Relaxed surfaces of CdAg2TiS4 (Pmn21)

Miller indices refer to the conventional cell with roughly a = 8.0 Å, b = 6.9 Å, c = 6.7 Å. A slab's termination, or an adsorbate's site, needn't be the most stable one. Unless it was free, the lattice is the bulk crystal's, which may come from another functional.

A (010) slab (8 Ag, 4 Cd, 16 S and 4 Ti atoms), relaxed in r2SCAN+rVV10:
32
Lattice="6.6968 0 0 0 7.8576 0 0 0 26.3319" pbc="T T F"
S 5.982 2.078 7.206
S 5.982 5.78 7.206
Ag 3.747 2.073 8.132
Ag 3.747 5.785 8.132
Ti 6.545 3.929 8.399
Cd 6.619 0 8.497
S 2.123 3.929 8.532
S 2.481 0 8.771
S 5.738 3.929 10.55
S 5.513 0 10.827
Ti 3.251 0 10.912
Cd 3.216 3.929 10.856
Ag 6.685 2 11.886
Ag 6.685 5.858 11.886
S 2.481 1.829 12.049
S 2.481 6.029 12.049
S 5.829 2.1 14.283
S 5.829 5.758 14.283
Ag 3.337 1.929 14.446
Ag 3.337 5.928 14.446
Ti 6.599 3.929 15.42
Cd 6.565 0 15.476
S 2.165 3.929 15.505
S 2.39 0 15.782
S 5.829 3.929 17.561
S 5.471 0 17.8
Cd 3.271 3.929 17.835
Ti 3.197 0 17.933
Ag 0.399 1.856 18.2
Ag 0.399 6.002 18.2
S 2.633 1.851 19.126
S 2.633 6.007 19.126

A (120) slab (16 Ag, 8 Cd, 32 S and 8 Ti atoms), relaxed in r2SCAN+rVV10:
64
Lattice="6.6968 0 0 0 17.1937 0 0 0 28.429" pbc="T T F"
S 5.913 4.155 7.331
S 2.482 6.97 7.649
Ag 3.682 4.861 8.033
Cd 0.232 6.196 8.292
S 5.957 0.842 8.879
Ti 6.555 2.998 9.182
S 2.137 3.158 9.184
S 5.529 7.855 9.537
Ti 3.232 7.803 9.64
Ag 3.704 1.282 9.666
S 2.649 9.946 9.696
S 5.977 14.262 10.392
Ag 0.408 9.559 10.502
Cd 6.639 16.645 10.884
S 2.507 16.75 11.043
S 5.776 4.064 11.072
Ag 3.714 14.543 11.227
Cd 3.232 4.126 11.311
S 2.474 6.534 11.449
Ag 6.649 6.483 11.407
Ag 3.202 10.515 12.033
S 5.741 10.949 12.04
Ti 6.568 13.078 12.234
S 2.139 12.939 12.292
Ti 3.267 0.471 12.985
S 5.533 0.485 12.956
Ag 6.694 2.764 13.033
S 2.5 2.617 13.221
S 5.848 7.225 13.706
Ag 3.343 7.368 13.684
Cd 6.553 9.669 14.062
S 5.751 13.962 14.175
S 2.402 9.652 14.254
Cd 3.204 13.946 14.367
Ag 6.692 16.246 14.745
S 2.5 16.389 14.723
S 5.848 3.804 15.208
Ag 3.345 3.657 15.396
Ti 6.616 5.949 15.444
S 2.184 5.935 15.474
S 5.488 10.675 16.137
Ti 3.22 10.537 16.195
S 2.393 12.665 16.389
Ag 6.55 13.1 16.396
Ag 3.301 17.131 17.022
S 5.822 17.08 16.98
Cd 6.581 2.294 17.118
Ag 0.366 9.071 17.202
S 2.428 2.357 17.357
S 5.855 6.864 17.386
Cd 3.29 6.969 17.545
Ag 3.756 14.055 17.927
S 2.628 9.352 18.037
S 5.997 13.669 18.733
Ag 0.356 5.139 18.763
Ti 6.58 15.811 18.789
S 2.181 15.76 18.892
S 5.485 3.262 19.245
Ti 3.207 3.423 19.247
S 2.609 5.579 19.55
Cd 3.581 0.225 20.137
Ag 0.334 1.56 20.396
S 5.83 16.644 20.78
S 2.565 2.265 21.098

A (110) slab (8 Ag, 4 Cd, 16 S and 4 Ti atoms), relaxed in r2SCAN+rVV10:
32
Lattice="6.6968 0 0 0 10.5069 0 0 0 24.1408" pbc="T T F"
S 2.487 9.926 7.356
S 5.914 7.188 7.774
Cd 0.198 9.437 8.145
Ag 3.645 7.958 8.297
S 2.634 2.911 8.391
S 5.529 0.9 8.833
Ti 3.232 0.853 8.972
Ag 0.405 2.812 9.316
S 2.146 6.605 9.857
Ti 6.57 6.64 9.88
Ag 3.183 4.235 10.41
S 5.739 4.579 10.399
Ag 6.665 0.193 11.042
S 2.496 0.177 11.08
S 5.811 8.246 11.332
Cd 3.246 8.277 11.44
Cd 6.595 3.923 12.701
S 2.463 3.953 12.809
Ag 3.317 1.499 13.099
S 5.844 1.515 13.06
S 2.391 7.62 13.741
Ag 6.532 7.964 13.731
Ti 3.221 5.559 14.261
S 5.494 5.595 14.284
Ag 3.753 9.388 14.825
Ti 6.58 0.84 15.169
S 2.181 0.793 15.308
S 5.982 9.288 15.75
Ag 0.296 4.241 15.844
Cd 3.547 2.763 15.996
S 2.566 5.012 16.367
S 5.835 2.273 16.784

A (230) slab (24 Ag, 12 Cd, 48 S and 12 Ti atoms), relaxed in r2SCAN+rVV10 with the first 58 atoms held:
96
Lattice="6.6968 0 0 0 27.3915 0 0 0 28.618" pbc="T T F"
S 5.902 10.915 11.248
Ag 0.06 19.936 11.243
Ag 0.06 6.207 11.263
S 2.206 13.084 11.275
Ti 6.64 13.078 11.264
S 5.554 17.688 11.341
Ag 3.408 10.836 11.372
Ti 3.292 17.695 11.351
S 2.554 19.857 11.367
S 5.902 24.419 11.362
Ag 3.408 24.566 11.352
Cd 6.662 26.841 11.378
S 2.496 26.927 11.523
S 5.845 14.16 13.093
Ag 0.06 2.859 13.244
Cd 3.313 14.246 13.238
S 5.902 21.23 13.249
S 5.554 0.612 13.341
Ag 0.06 16.521 13.264
S 2.554 16.668 13.255
S 2.206 23.399 13.276
Ti 6.64 23.392 13.265
Ti 3.292 0.618 13.352
S 2.554 2.781 13.368
S 5.902 7.342 13.362
Ag 3.408 7.489 13.353
Cd 6.662 9.764 13.379
Ag 3.408 21.151 13.373
S 2.496 9.85 13.524
S 5.845 24.475 15.094
S 5.902 4.153 15.25
Ag 0.06 13.174 15.245
Cd 3.313 24.561 15.239
S 2.206 6.322 15.277
Ti 6.64 6.316 15.266
S 5.554 10.926 15.342
Ag 0.06 26.836 15.265
S 2.554 26.983 15.256
Ag 3.408 4.074 15.374
Ti 3.292 10.933 15.353
S 2.554 13.095 15.369
S 5.902 17.657 15.363
Ag 3.408 17.804 15.354
Cd 6.662 20.079 15.38
S 2.496 20.165 15.525
S 5.845 7.398 17.095
Cd 3.313 7.484 17.24
Ag 0.06 23.489 17.246
Ag 0.06 9.759 17.266
S 2.554 9.906 17.256
S 5.902 14.468 17.251
S 2.206 16.637 17.278
Ti 6.64 16.63 17.267
S 5.554 21.241 17.343
Ag 3.408 0.727 17.355
Ag 3.408 14.389 17.375
Ti 3.292 21.247 17.354
S 2.554 23.41 17.37
S 5.934 3.664 7.339
S 2.513 6.537 7.373
Ag 3.709 4.472 7.948
Cd 0.296 5.766 8.107
S 5.987 0.494 9.176
S 2.178 2.853 9.249
S 2.757 9.674 9.238
Ti 6.597 2.669 9.273
Ti 3.283 7.526 9.294
S 5.579 7.466 9.275
S 5.997 14.005 9.291
S 2.582 16.742 9.396
Ag 3.745 1.033 9.941
Ag 0.484 9.243 9.874
Ag 3.743 14.639 9.982
Cd 0.325 16.109 10.089
S 5.822 3.846 11.091
S 2.545 6.425 11.212
Cd 3.282 4.018 11.271
Cd 6.63 2.916 17.347
S 5.893 0.509 17.406
S 2.473 3.088 17.527
Cd 3.673 18.216 18.529
Ag 0.394 19.686 18.636
Ag 0.396 5.901 18.677
Ag 3.833 25.082 18.744
S 5.931 17.583 19.222
Ti 3.248 4.264 19.345
S 2.648 20.32 19.327
Ti 6.632 26.799 19.324
S 2.231 26.859 19.343
S 5.526 4.081 19.369
S 2.638 6.439 19.442
S 6.105 24.651 19.38
Cd 3.644 1.168 20.511
Ag 0.361 2.461 20.67
S 5.861 0.397 21.245
S 2.585 3.269 21.279
